Relaxed structures from a DFT study of the aqueous cleavage of the Si-O bond of SiH-O at a corner of the cage Si4O6, whose other corners bear H (a cluster model of hydrogen silsesquioxane) by OH⁻; 3 further explicit waters

They can include metastable forms and fragments. Learned potentials proposed many of the starting structures.

The reactants' complex (11 H, 10 O and 4 Si atoms, charge -1, singlet), relaxed in B3LYP-D4 in a continuum of water:
25
pbc="F F F"
O -0.823 -1.401 -0.41
Si -1.251 -1.105 1.169
O -2.89 -0.873 1.124
Si -3.502 0.28 0.099
O -2.9 -0.126 -1.394
Si -1.262 -0.293 -1.569
O -0.63 1.145 -1.025
Si -1.041 1.664 0.5
O -0.62 0.398 1.493
O -2.698 1.673 0.509
O 2.229 1.59 -1.759
O 1.934 -2.512 -0.718
O 2.256 0.438 2.302
O 3.079 -0.241 -0.09
H -0.817 -2.136 2.098
H -4.951 0.399 0.14
H -0.835 -0.649 -2.913
H -0.433 2.93 0.874
H 4.044 -0.317 -0.117
H 0.988 -2.302 -0.666
H 2.396 -1.639 -0.476
H 1.29 0.454 2.205
H 2.593 0.175 1.38
H 1.266 1.565 -1.639
H 2.577 0.883 -1.117

The products' complex (11 H, 10 O and 4 Si atoms, charge -1, singlet), relaxed in B3LYP-D4 in a continuum of water:
25
pbc="F F F"
O -1.466 -0.973 2.581
Si -1.405 0.561 1.949
O 0.18 0.943 1.861
Si 1.521 -0.03 1.576
O 0.896 -1.589 1.618
Si -0.639 -2.134 1.732
O -1.333 -2.134 0.236
Si -2.012 -0.883 -0.607
O -2.02 0.407 0.429
O 2.219 0.301 0.2
O 1.416 -0.936 -1.948
O 1.645 2.613 -0.961
O -1.15 -0.559 -1.942
O -0.702 2.267 -2.406
H -2.167 1.525 2.737
H 2.39 0.104 2.76
H -0.721 -3.452 2.351
H -3.389 -1.198 -0.992
H 1.634 -1.875 -1.851
H 2.386 2.808 -1.554
H 1.887 1.746 -0.517
H 1.757 -0.489 -1.104
H -0.148 -0.732 -1.951
H -0.914 1.32 -2.301
H 0.135 2.386 -1.898

An intermediate (11 H, 10 O and 4 Si atoms, charge -1, singlet), relaxed in B3LYP-D4 in a continuum of water:
25
pbc="F F F"
O -2.939 0.154 0.535
Si -1.634 -0.365 1.427
O -1.505 -1.981 1.083
Si -1.287 -2.328 -0.539
O -2.672 -1.742 -1.269
Si -2.908 -0.109 -1.109
O -1.557 0.632 -1.654
Si -0.028 0.49 -0.92
O -0.326 0.377 0.778
O -0.068 -1.391 -1.042
O 2.324 0.346 1.836
O 0.293 2.203 -0.847
O 2.742 2.637 0.282
O 2.423 -1.995 0.197
H -1.798 -0.109 2.854
H -1.136 -3.765 -0.759
H -4.13 0.345 -1.765
H 1.248 0.353 -1.649
H 1.574 -1.851 -0.273
H -0.368 2.728 -0.371
H 1.866 2.535 -0.174
H 1.358 0.349 1.685
H 3.402 2.56 -0.423
H 2.5 -1.212 0.785
H 2.624 1.138 1.332

An intermediate (11 H, 10 O and 4 Si atoms, charge -1, singlet), relaxed in B3LYP-D4 in a continuum of water:
25
pbc="F F F"
O -0.593 -1.163 -1.847
Si -1.636 -1.029 -0.554
O -2.971 -0.259 -1.169
Si -2.674 1.232 -1.86
O -1.632 0.893 -3.12
Si -0.182 0.226 -2.669
O 0.467 1.227 -1.545
Si -0.285 1.502 -0.049
O -0.924 0.022 0.48
O -1.809 2.071 -0.773
O 1.209 0.324 3.211
O 2.283 -1.301 0.101
O 1.386 1.059 0.737
O 1.701 -2.04 2.456
H -1.952 -2.321 0.044
H -3.902 1.871 -2.325
H 0.699 -0.034 -3.801
H -0.217 2.698 0.8
H 1.404 -0.679 2.956
H 1.69 -1.728 -0.536
H 2.018 -1.682 1.041
H 1.334 0.906 1.743
H 1.767 0.182 0.388
H 1.926 0.596 3.802
H 0.893 -2.572 2.489
